Relaxed structures from a DFT study of Be on Al's site at the prismatic stacking fault on (11-20) in AlN (P63mc)

They can include metastable forms and reference structures, such as a clean host or a free molecule. Learned potentials proposed many of the starting structures, and made any amorphous part.

A guest at one site (Al119BeN120, charge -1), relaxed in r2SCAN:
240
Lattice="9.9579 0 0 0 10.7633 0 -2.4895 0 23.4933" pbc="T T T"
Al 0.006 0.895 0.725
N 3.084 0.896 0.719
Al 4.985 0.895 0.722
N 8.063 0.895 0.718
N 0.595 4.481 0.721
Al 2.495 4.482 0.724
N 5.574 4.482 0.719
Al 7.475 4.482 0.723
Al 0.006 6.276 0.722
N 3.084 6.277 0.718
Al 4.985 6.276 0.721
N 8.063 6.277 0.717
N 0.595 9.863 0.719
Al 2.495 9.864 0.722
N 5.574 9.864 0.718
Al 7.475 9.864 0.721
N 0.596 1.788 2.278
Al 2.496 1.79 2.282
N 5.575 1.79 2.273
Al 7.476 1.79 2.279
Al 0.007 3.582 2.282
N 3.085 3.585 2.274
Al 4.986 3.584 2.278
N 8.064 3.584 2.273
N 0.596 7.17 2.274
Al 2.496 7.172 2.278
N 5.575 7.171 2.272
Al 7.476 7.172 2.277
Al 0.007 8.965 2.278
N 3.085 8.966 2.272
Al 4.986 8.966 2.277
N 8.064 8.966 2.27
Al 0.01 0.891 3.846
N 3.086 0.894 3.83
Al 4.987 0.892 3.836
N 8.066 0.893 3.826
N 0.597 4.475 3.832
Al 2.497 4.479 3.837
N 5.577 4.479 3.827
Al 7.478 4.479 3.835
Al 0.008 6.27 3.835
N 3.087 6.274 3.826
Al 4.987 6.273 3.833
N 8.066 6.274 3.824
N 0.598 9.858 3.826
Al 2.497 9.863 3.835
N 5.577 9.861 3.825
Al 7.478 9.863 3.832
N 0.598 1.78 5.397
Al 2.497 1.789 5.399
N 5.579 1.786 5.382
Al 7.482 1.788 5.393
Al 0.012 3.573 5.4
N 3.089 3.585 5.384
Al 4.989 3.579 5.39
N 8.068 3.584 5.382
N 0.599 7.162 5.382
Al 2.499 7.171 5.389
N 5.579 7.167 5.381
Al 7.48 7.171 5.387
Al 0.011 8.96 5.39
N 3.09 8.965 5.38
Al 4.99 8.963 5.388
N 8.068 8.964 5.377
N 3.091 0.903 6.944
Al 4.991 0.887 6.947
N 8.073 0.896 6.929
Al 2.494 4.482 6.947
N 5.58 4.471 6.936
Al 7.483 4.483 6.944
Al 0.012 6.254 6.944
N 3.089 6.278 6.936
Al 4.988 6.262 6.938
N 8.069 6.278 6.932
N 0.606 9.848 6.927
Al 2.5 9.875 6.94
N 5.582 9.856 6.931
Al 7.483 9.874 6.936
Al 0.016 0.88 6.988
N 0.598 4.458 6.95
N 0.583 1.736 8.55
Al 2.456 1.796 8.525
N 5.615 1.783 8.481
Al 7.523 1.796 8.515
Al 0.018 3.511 8.53
Al 4.993 3.55 8.497
N 3.098 3.583 8.49
N 8.081 3.593 8.489
N 0.611 7.167 8.478
Al 2.5 7.203 8.494
N 5.591 7.164 8.481
Al 7.485 7.199 8.491
Al 0.018 8.964 8.505
N 3.107 8.978 8.483
Al 4.998 8.951 8.499
N 8.082 8.97 8.473
Be -0.018 0.866 9.992
Al 5.021 0.892 10.006
N 8.136 0.944 10.006
N 3.139 0.96 10.009
N 0.618 4.436 10.01
N 5.594 4.422 10.011
Al 2.508 4.486 10.009
Al 7.493 4.483 10.01
Al 0.024 6.281 10.007
N 3.107 6.341 10.008
Al 5.001 6.275 10.007
N 8.083 6.34 10.008
N 0.616 9.809 10
N 5.615 9.801 10.008
Al 2.485 9.887 10.004
Al 7.527 9.893 10.001
Al 2.474 0.913 11.781
Al 7.532 0.907 11.782
N 0.6 0.99 11.762
N 5.619 0.967 11.808
N 3.106 4.43 11.815
N 8.083 4.429 11.816
Al 0.024 4.484 11.805
Al 5.001 4.491 11.811
N 0.614 6.342 11.814
Al 2.507 6.282 11.808
N 5.594 6.344 11.813
Al 7.492 6.281 11.809
N 3.113 9.815 11.807
N 8.084 9.806 11.814
Al 0.021 9.942 11.755
Al 5.008 9.882 11.803
Al 0.021 1.814 13.291
N 3.101 1.79 13.327
Al 4.995 1.815 13.314
N 8.083 1.794 13.34
N 0.612 3.605 13.341
Al 2.501 3.567 13.326
N 5.59 3.601 13.341
Al 7.484 3.567 13.328
Al 0.013 7.222 13.315
N 3.097 7.176 13.336
Al 4.99 7.208 13.325
N 8.078 7.172 13.339
N 0.604 9.002 13.315
Al 2.493 8.964 13.311
N 5.592 8.983 13.339
Al 7.487 8.959 13.32
N 0.602 0.915 14.881
Al 2.498 0.893 14.872
N 5.58 0.91 14.886
Al 7.481 0.893 14.877
Al 0.01 4.503 14.881
N 3.089 4.484 14.889
Al 4.988 4.499 14.884
N 8.068 4.484 14.891
N 0.598 6.298 14.884
Al 2.496 6.277 14.881
N 5.578 6.292 14.888
Al 7.478 6.276 14.883
Al 0.012 9.886 14.867
N 3.089 9.864 14.885
Al 4.988 9.881 14.88
N 8.069 9.865 14.89
Al 0.01 1.801 16.427
N 3.088 1.796 16.437
Al 4.988 1.8 16.432
N 8.066 1.796 16.441
N 0.598 3.598 16.44
Al 2.498 3.59 16.435
N 5.577 3.595 16.442
Al 7.478 3.589 16.436
Al 0.009 7.186 16.432
N 3.087 7.178 16.441
Al 4.988 7.183 16.436
N 8.066 7.178 16.442
N 0.597 8.98 16.435
Al 2.497 8.974 16.431
N 5.577 8.977 16.44
Al 7.478 8.974 16.434
N 0.596 0.904 17.993
Al 2.496 0.9 17.987
N 5.575 0.902 17.995
Al 7.476 0.9 17.989
N -1.893 4.487 17.998
Al 0.007 4.49 17.99
N 3.086 4.487 17.997
Al 4.986 4.489 17.991
N 0.596 6.285 17.994
Al 2.496 6.282 17.99
N 5.575 6.283 17.996
Al 7.476 6.282 17.991
N -1.893 9.869 17.997
Al 0.008 9.872 17.986
N 3.085 9.869 17.995
Al 4.986 9.871 17.99
Al 0.006 1.796 19.545
N 3.084 1.795 19.549
Al 4.985 1.796 19.546
N 0.595 3.591 19.549
Al 2.496 3.59 19.546
N 5.574 3.591 19.55
Al 7.475 3.59 19.548
Al 0.006 7.179 19.546
N 3.084 7.177 19.55
Al 4.985 7.178 19.547
N 0.595 8.974 19.547
Al 2.495 8.972 19.545
N 5.574 8.972 19.549
Al 7.475 8.972 19.546
N -1.894 1.795 19.551
N -1.894 7.177 19.551
N 0.594 0.899 21.103
Al 2.495 0.898 21.102
N 5.573 0.898 21.103
Al 7.474 0.898 21.103
N -1.895 4.485 21.106
Al 0.006 4.485 21.103
N 3.084 4.485 21.104
Al 4.985 4.485 21.103
N 0.594 6.28 21.103
Al 2.495 6.28 21.102
N 5.573 6.28 21.103
Al 7.474 6.279 21.103
N -1.895 9.866 21.104
Al 0.006 9.867 21.102
N 3.084 9.867 21.103
Al 4.985 9.867 21.102
N -1.895 1.792 22.66
Al 0.005 1.793 22.66
N 3.084 1.792 22.658
Al 4.985 1.793 22.659
N 0.594 3.588 22.658
Al 2.495 3.587 22.659
N 5.573 3.587 22.658
Al 7.474 3.587 22.661
N -1.895 7.174 22.659
Al 0.006 7.175 22.659
N 3.084 7.174 22.658
Al 4.985 7.175 22.659
N 0.594 8.97 22.657
Al 2.495 8.969 22.658
N 5.573 8.969 22.657
Al 7.474 8.969 22.659

A guest at one site (Al119BeN120, charge -1), relaxed in r2SCAN:
240
Lattice="9.9579 0 0 0 10.7633 0 -2.4895 0 23.4933" pbc="T T T"
Al 0.008 0.897 0.726
N 3.086 0.897 0.719
Al 4.987 0.897 0.725
N 8.065 0.897 0.718
N 0.597 4.483 0.722
Al 2.497 4.484 0.727
N 5.576 4.484 0.719
Al 7.477 4.484 0.726
Al 0.008 6.278 0.727
N 3.086 6.279 0.719
Al 4.987 6.278 0.724
N 8.065 6.279 0.718
N 0.597 9.865 0.719
Al 2.497 9.866 0.725
N 5.576 9.866 0.718
Al 7.477 9.866 0.724
N 0.599 1.793 2.273
Al 2.498 1.795 2.282
N 5.578 1.794 2.272
Al 7.479 1.795 2.28
Al 0.011 3.589 2.29
N 3.088 3.589 2.276
Al 4.988 3.589 2.282
N 8.067 3.589 2.273
N 0.598 7.174 2.275
Al 2.498 7.175 2.282
N 5.578 7.175 2.272
Al 7.479 7.175 2.281
Al 0.01 8.969 2.282
N 3.088 8.97 2.273
Al 4.988 8.969 2.279
N 8.067 8.97 2.272
Al 0.012 0.9 3.841
N 3.091 0.899 3.827
Al 4.991 0.898 3.836
N 8.069 0.898 3.825
N 0.6 4.482 3.836
Al 2.498 4.485 3.844
N 5.581 4.485 3.826
Al 7.484 4.484 3.84
Al 0.014 6.275 3.843
N 3.091 6.281 3.828
Al 4.991 6.277 3.835
N 8.07 6.281 3.826
N 0.6 9.866 3.827
Al 2.499 9.869 3.836
N 5.579 9.866 3.826
Al 7.481 9.869 3.834
N 0.607 1.792 5.379
Al 2.502 1.802 5.392
N 5.583 1.793 5.381
Al 7.486 1.801 5.39
Al 0.02 3.591 5.432
N 3.096 3.594 5.388
Al 4.997 3.591 5.396
N 8.074 3.589 5.378
N 0.601 7.175 5.388
Al 2.5 7.175 5.393
N 5.582 7.175 5.38
Al 7.485 7.177 5.391
Al 0.014 8.971 5.395
N 3.091 8.974 5.384
Al 4.991 8.968 5.388
N 8.07 8.974 5.381
N 3.094 0.913 6.941
Al 4.994 0.895 6.942
N 8.074 0.906 6.931
N 5.606 4.479 6.934
Al 0.019 6.236 6.95
N 3.096 6.283 6.935
Al 4.995 6.259 6.934
N 8.075 6.293 6.934
N 0.601 9.875 6.937
Al 2.498 9.888 6.937
N 5.583 9.861 6.933
Al 7.485 9.885 6.934
Al 0.018 0.929 6.962
N 0.589 4.462 6.974
Al 2.463 4.486 6.956
Al 7.525 4.482 6.96
N 0.59 1.849 8.485
Al 2.461 1.848 8.492
N 5.613 1.787 8.482
Al 7.525 1.849 8.49
Be -0.005 3.567 8.514
N 3.129 3.6 8.482
Al 5.01 3.567 8.489
N 8.135 3.598 8.482
N 0.614 7.176 8.483
Al 2.502 7.196 8.489
N 5.592 7.168 8.482
Al 7.487 7.196 8.49
Al 4.994 8.947 8.489
Al 0.016 8.954 8.491
N 3.102 8.981 8.483
N 8.079 8.981 8.483
Al 5.002 0.904 9.998
Al 0.023 0.95 9.991
N 3.104 0.971 10.005
N 8.08 0.963 10.016
N 0.578 4.382 9.959
N 5.618 4.419 10.009
Al 2.46 4.468 9.981
Al 7.533 4.471 9.983
Al 0.023 6.224 9.972
N 3.105 6.332 10.002
Al 5.002 6.26 9.998
N 8.085 6.343 10.008
N 0.613 9.828 10.002
N 5.594 9.808 10.008
Al 2.505 9.885 9.997
Al 7.493 9.881 10.001
Al 2.509 0.901 11.802
Al 7.488 0.897 11.806
N 0.614 0.968 11.814
N 5.591 0.961 11.813
N 3.1 4.409 11.798
N 8.084 4.416 11.812
Al 0.025 4.458 11.768
Al 4.999 4.478 11.794
N 0.615 6.321 11.796
Al 2.507 6.26 11.793
N 5.59 6.336 11.81
Al 7.489 6.261 11.797
N 3.102 9.809 11.808
N 8.08 9.807 11.812
Al 0.018 9.884 11.793
Al 4.997 9.873 11.803
Al 0.01 1.816 13.328
N 3.098 1.784 13.341
Al 4.989 1.815 13.328
N 8.075 1.783 13.343
N 0.607 3.594 13.334
Al 2.498 3.565 13.319
N 5.586 3.595 13.338
Al 7.48 3.567 13.323
Al 0.012 7.187 13.305
N 3.094 7.162 13.33
Al 4.987 7.193 13.32
N 8.075 7.162 13.332
Al 2.497 8.945 13.316
Al 7.48 8.943 13.321
N 0.604 8.976 13.326
N 5.585 8.977 13.335
N 0.597 0.9 14.89
Al 2.496 0.884 14.884
N 5.576 0.902 14.89
Al 7.475 0.884 14.886
Al 0.007 4.493 14.876
N 3.087 4.476 14.886
Al 4.986 4.493 14.882
N 8.066 4.475 14.889
N 0.597 6.287 14.882
Al 2.495 6.268 14.878
N 5.576 6.286 14.887
Al 7.476 6.268 14.88
Al 0.007 9.87 14.878
N 3.086 9.854 14.885
Al 4.985 9.872 14.882
N 8.065 9.854 14.887
Al 0.007 1.794 16.437
N 3.085 1.789 16.441
Al 4.986 1.794 16.438
N 8.064 1.789 16.442
N 0.595 3.59 16.438
Al 2.496 3.584 16.435
N 5.575 3.589 16.44
Al 7.476 3.584 16.437
Al 0.007 7.175 16.432
N 3.085 7.17 16.438
Al 4.986 7.175 16.436
N 8.064 7.17 16.439
N 0.596 8.97 16.438
Al 2.496 8.965 16.435
N 5.575 8.971 16.44
Al 7.476 8.965 16.436
N 0.595 0.897 17.997
Al 2.495 0.895 17.993
N 5.574 0.897 17.997
Al 7.475 0.894 17.994
N -1.894 4.481 17.997
Al 0.006 4.484 17.991
N 3.084 4.481 17.995
Al 4.985 4.484 17.992
N 0.595 6.279 17.994
Al 2.495 6.276 17.991
N 5.574 6.279 17.995
Al 7.475 6.276 17.992
N -1.895 9.863 17.996
Al 0.006 9.865 17.991
N 3.084 9.863 17.995
Al 4.985 9.865 17.992
Al 0.006 1.793 19.55
N 3.084 1.792 19.55
Al 4.985 1.793 19.55
N 0.594 3.588 19.549
Al 2.495 3.587 19.549
N 5.574 3.587 19.55
N -1.895 7.173 19.549
Al 0.006 7.174 19.548
N 3.084 7.173 19.548
Al 4.985 7.174 19.549
N 0.595 8.969 19.549
Al 2.495 8.968 19.548
N 5.574 8.969 19.549
Al 7.474 8.968 19.549
N -1.895 1.792 19.55
Al 7.474 3.587 19.55
N 0.595 0.897 21.104
Al 2.495 0.896 21.105
N 5.574 0.897 21.104
Al 7.474 0.896 21.106
N -1.895 4.483 21.105
Al 0.006 4.484 21.106
N 3.084 4.483 21.104
Al 4.985 4.484 21.106
N 0.595 6.278 21.103
Al 2.495 6.278 21.105
N 5.574 6.278 21.104
Al 7.475 6.278 21.106
N -1.895 9.864 21.104
Al 0.006 9.865 21.105
N 3.084 9.865 21.103
Al 4.985 9.865 21.105
N -1.894 1.792 22.659
Al 0.007 1.793 22.662
N 3.085 1.793 22.658
Al 4.986 1.793 22.662
N 0.595 3.588 22.659
Al 2.496 3.588 22.662
N 5.575 3.588 22.658
Al 7.475 3.587 22.665
N -1.894 7.174 22.659
Al 0.007 7.174 22.662
N 3.085 7.174 22.657
Al 4.986 7.174 22.662
N 0.596 8.969 22.658
Al 2.496 8.969 22.661
N 5.575 8.969 22.658
Al 7.475 8.969 22.662

A guest at one site (Al119BeN120, charge -1), relaxed in r2SCAN:
240
Lattice="9.9579 0 0 0 10.7633 0 -2.4895 0 23.4933" pbc="T T T"
Al 0.01 0.896 0.736
N 3.087 0.897 0.722
Al 4.987 0.897 0.728
N 8.066 0.896 0.718
N 0.597 4.482 0.722
Al 2.497 4.482 0.728
N 5.577 4.483 0.718
Al 7.478 4.482 0.727
Al 0.009 6.276 0.728
N 3.087 6.278 0.719
Al 4.987 6.277 0.725
N 8.066 6.277 0.718
N 0.598 9.864 0.719
Al 2.497 9.866 0.727
N 5.577 9.865 0.718
Al 7.478 9.866 0.726
N 0.599 1.79 2.283
Al 2.497 1.791 2.29
N 5.58 1.793 2.273
Al 7.482 1.791 2.285
Al 0.012 3.583 2.29
N 3.09 3.588 2.274
Al 4.989 3.586 2.281
N 8.069 3.587 2.273
N 0.599 7.173 2.274
Al 2.499 7.175 2.282
N 5.579 7.174 2.272
Al 7.48 7.175 2.28
Al 0.011 8.97 2.285
N 3.09 8.968 2.273
Al 4.99 8.97 2.281
N 8.068 8.968 2.27
N 3.093 0.899 3.834
Al 4.994 0.899 3.841
N 8.073 0.894 3.822
N 0.6 4.48 3.836
Al 2.498 4.48 3.84
N 5.581 4.483 3.826
Al 7.484 4.482 3.837
Al 0.013 6.277 3.841
N 3.09 6.278 3.828
Al 4.99 6.276 3.834
N 8.07 6.279 3.825
N 0.606 9.864 3.822
Al 2.501 9.871 3.836
N 5.582 9.865 3.825
Al 7.484 9.87 3.834
Al 0.018 0.898 3.876
N 0.584 1.766 5.425
Al 2.462 1.783 5.407
N 5.605 1.791 5.379
Al 7.524 1.782 5.406
Al 0.02 3.547 5.404
N 3.094 3.582 5.383
Al 4.996 3.573 5.384
N 8.074 3.594 5.381
N 0.602 7.186 5.382
Al 2.5 7.187 5.386
N 5.583 7.174 5.379
Al 7.486 7.185 5.383
Al 0.019 9.004 5.406
N 3.094 8.978 5.386
Al 4.995 8.974 5.391
N 8.074 8.97 5.375
Be -0.014 0.886 6.928
N 3.123 0.905 6.932
Al 5.01 0.886 6.929
N 8.121 0.904 6.932
N 0.606 4.484 6.933
Al 2.501 4.491 6.93
N 5.584 4.477 6.933
Al 7.486 4.491 6.929
Al 0.014 6.271 6.928
N 3.094 6.287 6.932
Al 4.992 6.267 6.929
N 8.071 6.287 6.932
N 0.582 9.913 6.932
Al 2.459 9.907 6.929
N 5.606 9.859 6.932
Al 7.524 9.906 6.929
N 0.594 1.76 8.435
Al 2.466 1.801 8.462
N 5.612 1.785 8.481
Al 7.523 1.8 8.458
Al 0.02 3.527 8.467
N 3.102 3.588 8.479
Al 4.995 3.554 8.484
N 8.082 3.599 8.48
N 0.609 7.178 8.477
Al 2.499 7.206 8.481
N 5.59 7.168 8.481
Al 7.485 7.204 8.484
Al 0.02 8.982 8.458
N 3.102 8.984 8.474
Al 4.996 8.955 8.475
N 8.082 8.976 8.485
Al 0.025 0.887 9.955
Al 5.001 0.897 9.992
N 3.103 0.963 10
N 8.083 0.957 10.01
N 0.609 4.419 9.998
N 5.591 4.422 10.007
Al 2.504 4.481 9.994
Al 7.49 4.482 9.996
Al 0.019 6.276 9.991
N 3.1 6.341 10.004
Al 4.997 6.274 9.998
N 8.079 6.339 10.007
N 0.617 9.794 10.011
N 5.592 9.802 10.008
Al 2.509 9.872 9.995
Al 7.49 9.873 9.997
Al 2.503 0.898 11.794
Al 7.49 0.895 11.799
N 0.609 0.964 11.798
N 5.592 0.962 11.809
N 3.1 4.421 11.808
N 8.078 4.42 11.81
Al 0.018 4.484 11.795
Al 4.996 4.487 11.803
N 0.609 6.339 11.807
Al 2.505 6.273 11.8
N 5.589 6.341 11.81
Al 7.486 6.273 11.802
N 3.102 9.806 11.81
N 8.078 9.803 11.812
Al 0.017 9.878 11.796
Al 4.997 9.874 11.802
Al 0.01 1.814 13.317
N 3.094 1.785 13.335
Al 4.987 1.814 13.323
N 8.075 1.785 13.338
N 0.605 3.597 13.335
Al 2.497 3.566 13.324
N 5.584 3.597 13.337
Al 7.478 3.565 13.325
Al 0.009 7.198 13.321
N 3.094 7.166 13.335
Al 4.987 7.198 13.324
N 8.073 7.165 13.337
Al 7.477 8.948 13.324
N 0.604 8.98 13.334
Al 2.497 8.95 13.322
N 5.584 8.979 13.337
N 0.596 0.905 14.885
Al 2.495 0.887 14.882
N 5.575 0.905 14.888
Al 7.475 0.887 14.884
Al 0.006 4.494 14.883
N 3.085 4.477 14.887
Al 4.984 4.494 14.885
N 8.064 4.476 14.889
N 0.595 6.287 14.886
Al 2.494 6.27 14.884
N 5.574 6.287 14.888
Al 7.474 6.269 14.885
Al 0.006 9.876 14.883
N 3.085 9.858 14.887
Al 4.984 9.876 14.885
N 8.064 9.857 14.889
Al 0.006 1.795 16.437
N 3.084 1.79 16.44
Al 4.985 1.795 16.439
N 8.063 1.79 16.441
N 0.595 3.591 16.44
Al 2.495 3.585 16.438
N 5.574 3.591 16.441
Al 7.475 3.585 16.439
Al 0.006 7.177 16.438
N 3.084 7.172 16.44
Al 4.985 7.177 16.439
N 8.063 7.172 16.441
N 0.595 8.973 16.44
Al 2.495 8.967 16.438
N 5.574 8.972 16.441
Al 7.475 8.967 16.439
N 0.594 0.898 17.996
Al 2.495 0.896 17.994
N 5.573 0.898 17.996
Al 7.474 0.896 17.996
N -1.895 4.482 17.997
Al 0.005 4.485 17.995
N 3.084 4.483 17.996
Al 4.984 4.485 17.995
N 0.594 6.28 17.996
Al 2.495 6.277 17.994
N 5.573 6.28 17.996
Al 7.474 6.277 17.995
N -1.895 9.864 17.997
Al 0.005 9.867 17.994
N 3.084 9.864 17.996
Al 4.984 9.867 17.995
N 3.084 1.792 19.55
N 0.594 3.588 19.55
N 5.573 3.588 19.55
N 3.084 7.174 19.549
N 0.594 8.97 19.55
N 5.573 8.97 19.549
N -1.895 1.792 19.551
Al 0.005 1.793 19.552
Al 4.985 1.793 19.552
Al 2.495 3.587 19.551
Al 7.474 3.587 19.553
N -1.895 7.174 19.55
Al 0.005 7.175 19.551
Al 4.984 7.175 19.551
Al 2.495 8.969 19.551
Al 7.474 8.969 19.552
N 0.595 0.897 21.105
Al 2.495 0.896 21.108
N 5.574 0.897 21.104
Al 7.475 0.896 21.11
N -1.895 4.483 21.106
Al 0.006 4.483 21.108
N 3.084 4.483 21.104
Al 4.985 4.483 21.108
N 0.595 6.278 21.104
Al 2.495 6.278 21.107
N 5.574 6.278 21.104
Al 7.475 6.277 21.108
N -1.894 9.865 21.104
Al 0.006 9.865 21.108
N 3.084 9.865 21.104
Al 4.985 9.866 21.107
N -1.894 1.791 22.662
Al 0.006 1.792 22.667
N 3.086 1.792 22.658
Al 4.987 1.792 22.665
N 0.596 3.587 22.659
Al 2.497 3.587 22.664
N 5.575 3.587 22.658
Al 7.476 3.586 22.667
N -1.894 7.173 22.659
Al 0.007 7.174 22.664
N 3.086 7.174 22.657
Al 4.986 7.174 22.663
N 0.596 8.969 22.658
Al 2.497 8.969 22.664
N 5.575 8.969 22.657
Al 7.476 8.969 22.665

A guest at one site (Al119BeN120, charge -1), relaxed in r2SCAN:
240
Lattice="9.9579 0 0 0 10.7633 0 -2.4895 0 23.4933" pbc="T T T"
Al 0.012 0.898 0.733
N 3.091 0.896 0.72
Al 4.99 0.898 0.729
N 8.068 0.895 0.717
N 0.599 4.481 0.73
Al 2.497 4.482 0.737
N 5.58 4.484 0.72
Al 7.483 4.482 0.733
Al 0.013 6.274 0.737
N 3.09 6.278 0.721
Al 4.99 6.277 0.728
N 8.069 6.278 0.72
N 0.6 9.864 0.721
Al 2.499 9.866 0.729
N 5.579 9.865 0.719
Al 7.48 9.866 0.727
N 0.606 1.793 2.269
Al 2.502 1.798 2.284
N 5.582 1.794 2.272
Al 7.485 1.797 2.282
Al 0.018 3.59 2.324
N 3.094 3.59 2.281
Al 4.995 3.591 2.289
N 8.073 3.585 2.27
N 0.601 7.173 2.282
Al 2.499 7.171 2.287
N 5.582 7.175 2.273
Al 7.485 7.173 2.284
Al 0.014 8.969 2.288
N 3.09 8.969 2.276
Al 4.991 8.968 2.281
N 8.07 8.969 2.273
N 3.095 0.904 3.832
Al 4.996 0.903 3.838
N 8.074 0.897 3.822
N 5.605 4.484 3.825
Al 0.02 6.24 3.85
N 3.095 6.272 3.828
Al 4.996 6.266 3.831
N 8.074 6.284 3.827
N 0.602 9.879 3.828
Al 2.5 9.877 3.833
N 5.583 9.867 3.825
Al 7.486 9.875 3.83
Al 0.02 0.934 3.854
N 0.584 4.46 3.871
Al 2.463 4.473 3.854
Al 7.524 4.472 3.854
N 0.584 1.846 5.381
Al 2.463 1.827 5.379
N 5.606 1.792 5.38
Al 7.525 1.827 5.379
Be -0.011 3.587 5.381
N 3.123 3.591 5.38
Al 5.012 3.585 5.379
N 8.121 3.591 5.38
N 0.607 7.182 5.38
Al 2.503 7.176 5.379
N 5.584 7.174 5.38
Al 7.487 7.176 5.379
Al 0.017 8.972 5.379
N 3.095 8.973 5.38
Al 4.994 8.966 5.379
N 8.072 8.974 5.38
Al 0.018 0.925 6.902
N 3.095 0.911 6.927
Al 4.994 0.894 6.917
N 8.074 0.904 6.937
N 0.584 4.452 6.885
Al 2.461 4.481 6.901
N 5.605 4.477 6.933
Al 7.522 4.48 6.901
Al 0.018 6.231 6.904
N 3.094 6.279 6.929
Al 4.994 6.257 6.924
N 8.074 6.29 6.931
N 0.602 9.872 6.93
Al 2.498 9.887 6.922
N 5.583 9.86 6.932
Al 7.485 9.884 6.925
Al 0.02 3.571 8.437
N 0.614 1.785 8.485
Al 2.502 1.819 8.478
N 5.59 1.786 8.482
Al 7.485 1.818 8.48
N 3.101 3.599 8.473
Al 4.995 3.57 8.472
N 8.082 3.594 8.484
N 0.608 7.164 8.47
Al 2.499 7.192 8.474
N 5.589 7.167 8.48
Al 7.485 7.194 8.476
Al 0.014 8.947 8.473
Al 4.991 8.947 8.48
N 3.098 8.978 8.478
N 8.078 8.977 8.481
Al 0.017 0.895 9.995
Al 4.997 0.894 9.998
N 3.101 0.959 10.008
N 8.077 0.958 10.01
N 0.608 4.418 9.996
N 5.59 4.421 10.007
Al 2.503 4.487 9.989
Al 7.489 4.486 9.994
Al 0.019 6.27 9.989
N 3.1 6.343 10.006
Al 4.997 6.274 9.998
N 8.079 6.342 10.008
N 0.609 9.8 10.007
N 5.589 9.802 10.008
Al 2.505 9.868 9.997
Al 7.487 9.869 9.999
Al 2.505 0.892 11.804
Al 7.485 0.891 11.805
N 0.609 0.957 11.811
N 5.588 0.958 11.812
N 3.097 4.419 11.807
N 8.077 4.419 11.809
Al 0.017 4.483 11.795
Al 4.994 4.486 11.802
N 0.608 6.338 11.806
Al 2.504 6.272 11.802
N 5.588 6.34 11.811
Al 7.485 6.272 11.803
N 3.098 9.801 11.81
N 8.077 9.801 11.812
Al 0.016 9.868 11.803
Al 4.994 9.869 11.805
Al 0.008 1.813 13.326
N 3.093 1.783 13.338
Al 4.986 1.814 13.328
N 8.073 1.783 13.339
N 0.604 3.596 13.335
Al 2.496 3.565 13.324
N 5.583 3.596 13.337
Al 7.476 3.565 13.326
Al 0.008 7.193 13.324
N 3.093 7.163 13.336
Al 4.986 7.194 13.327
N 8.072 7.163 13.338
Al 2.496 8.946 13.327
Al 7.476 8.945 13.328
N 0.604 8.976 13.337
N 5.583 8.977 13.338
N 0.595 0.903 14.889
Al 2.494 0.886 14.888
N 5.574 0.903 14.889
Al 7.473 0.886 14.889
Al 0.005 4.492 14.886
N 3.085 4.474 14.888
Al 4.984 4.492 14.888
N 8.064 4.474 14.889
N 0.595 6.285 14.888
Al 2.494 6.267 14.887
N 5.574 6.285 14.889
Al 7.474 6.267 14.888
Al 0.005 9.873 14.887
N 3.084 9.856 14.889
Al 4.984 9.874 14.888
N 8.064 9.856 14.889
Al 0.006 1.794 16.442
N 3.084 1.789 16.441
Al 4.985 1.794 16.442
N 8.063 1.789 16.442
N 0.595 3.589 16.441
Al 2.495 3.584 16.442
N 5.574 3.589 16.442
Al 7.475 3.584 16.443
Al 0.006 7.175 16.442
N 3.084 7.17 16.441
Al 4.985 7.176 16.442
N 8.063 7.17 16.442
N 0.595 8.971 16.442
Al 2.496 8.965 16.442
N 5.574 8.971 16.442
Al 7.475 8.965 16.443
N 0.595 0.897 17.997
Al 2.495 0.895 17.998
N 5.574 0.897 17.997
Al 7.474 0.894 17.999
N -1.895 4.481 17.998
Al 0.006 4.483 17.999
N 3.084 4.481 17.997
Al 4.985 4.483 17.999
N 0.595 6.278 17.997
Al 2.495 6.276 17.998
N 5.574 6.278 17.997
Al 7.475 6.276 17.999
N -1.895 9.863 17.998
Al 0.006 9.865 17.998
N 3.084 9.863 17.997
Al 4.985 9.865 17.998
N -1.894 1.791 19.551
Al 0.006 1.792 19.555
N 3.085 1.792 19.55
Al 4.986 1.792 19.555
N 0.595 3.587 19.552
Al 2.496 3.586 19.555
N 5.574 3.587 19.551
Al 7.475 3.586 19.558
N -1.894 7.172 19.552
Al 0.006 7.173 19.555
N 3.085 7.173 19.551
Al 4.986 7.174 19.555
N 0.595 8.968 19.551
Al 2.496 8.968 19.555
N 5.574 8.968 19.551
Al 7.475 8.967 19.556
N 0.597 0.896 21.106
Al 2.497 0.896 21.111
N 5.575 0.896 21.104
Al 7.476 0.896 21.112
N -1.893 4.482 21.109
Al 0.007 4.483 21.114
N 3.086 4.483 21.105
Al 4.987 4.483 21.112
N 0.597 6.278 21.106
Al 2.497 6.277 21.111
N 5.576 6.278 21.105
Al 7.476 6.276 21.114
N -1.893 9.864 21.106
Al 0.007 9.865 21.111
N 3.086 9.865 21.105
Al 4.987 9.865 21.11
N -1.891 1.791 22.659
Al 0.008 1.793 22.668
N 3.088 1.793 22.658
Al 4.989 1.793 22.666
N 0.598 3.587 22.662
Al 2.498 3.587 22.669
N 5.577 3.587 22.659
Al 7.479 3.587 22.677
N -1.892 7.172 22.662
Al 0.008 7.173 22.669
N 3.088 7.174 22.658
Al 4.989 7.173 22.667
N 0.598 8.968 22.659
Al 2.498 8.968 22.666
N 5.577 8.968 22.658
Al 7.478 8.967 22.669
